Relaxed structures: β-In0.25Ga1.75O3/β-Al0.25In0.25Ga1.5O3 on β-Al0.25Ga1.75O3(001)

Each layer is strained to the substrate's lattice, and an alloy is one ordered cell. In a superlattice, the layers' middles were held while the interfaces relaxed.

A superlattice of the two layers (Al3Ga32In5O60), relaxed in r2SCAN:
100
Lattice="12.198 0 0 0 3.023 0 5.4632 0 28.8411" pbc="T T T"
O 8.056 1.512 0.481
O 1.862 0 0.704
Ga 4.532 1.512 1.069
Ga 10.895 0 1.217
O 5.526 0 1.361
O 11.894 1.512 1.489
In 7.596 0 1.825
Al 1.494 1.512 1.833
O 3.299 1.512 2.463
O 9.643 0 2.607
O 1.315 0 3.175
O 7.496 1.512 3.362
Ga 3.178 0 3.855
Ga 9.445 1.512 4.033
O 5.079 0 4.198
O 11.341 1.512 4.351
Ga 6.068 1.512 4.536
Ga 12.329 0 4.643
O 2.779 1.512 5.026
O 9.108 0 5.193
O 6.694 1.512 6.225
O 12.724 0 6.452
Ga 3.182 1.512 6.814
Ga 9.559 0 6.979
O 4.177 0 7.102
O 10.556 1.512 7.247
In 6.248 0 7.572
Al 12.354 1.512 7.581
O 1.957 1.512 8.214
O 8.296 0 8.356
O 12.172 0 8.923
O 6.151 1.512 9.109
Ga 1.835 0 9.604
Ga 8.099 1.512 9.781
O 3.735 0 9.944
O 9.997 1.512 10.096
Ga 4.724 1.512 10.283
Ga 10.986 0 10.391
O 13.632 1.512 10.774
O 7.765 0 10.941
O 5.342 1.512 11.977
O 11.381 0 12.203
Ga 14.032 1.512 12.565
Ga 8.215 0 12.727
O 2.826 0 12.856
O 9.214 1.512 13.003
In 4.894 0 13.325
Al 11.015 1.512 13.334
O 12.814 1.512 13.973
O 6.949 0 14.102
O 10.834 0 14.678
O 4.801 1.512 14.863
Ga 12.699 0 15.37
Ga 6.746 1.512 15.525
O 14.603 0 15.715
O 8.641 1.512 15.856
Ga 9.635 0 16.125
Ga 3.393 1.512 16.062
O 12.309 1.512 16.537
O 6.395 0 16.678
O 4.013 1.512 17.759
O 10.09 0 17.92
Ga 12.689 1.512 18.335
Ga 6.801 0 18.472
O 13.685 0 18.624
O 7.792 1.512 18.745
In 15.736 0 19.11
Ga 9.655 1.512 19.105
O 11.522 1.512 19.785
O 5.584 0 19.888
O 9.49 0 20.5
O 15.647 1.512 20.648
Ga 11.366 0 21.168
Ga 5.388 1.512 21.307
O 13.267 0 21.52
O 7.284 1.512 21.638
Ga 8.271 0 21.923
Ga 14.25 1.512 21.858
O 10.966 1.512 22.332
O 5.043 0 22.465
O 14.873 1.512 23.554
O 8.735 0 23.713
Ga 11.341 1.512 24.127
Ga 5.449 0 24.26
O 12.337 0 24.414
O 6.443 1.512 24.527
In 14.391 0 24.902
Ga 8.301 1.512 24.898
O 10.17 1.512 25.573
O 16.435 0 25.679
O 8.136 0 26.296
O 14.302 1.512 26.44
Ga 10.009 0 26.953
Ga 16.248 1.512 27.105
O 11.907 0 27.299
O 5.947 1.512 27.424
Ga 12.892 1.512 27.632
Ga 6.927 0 27.739
O 9.605 1.512 28.121
O 15.917 0 28.268
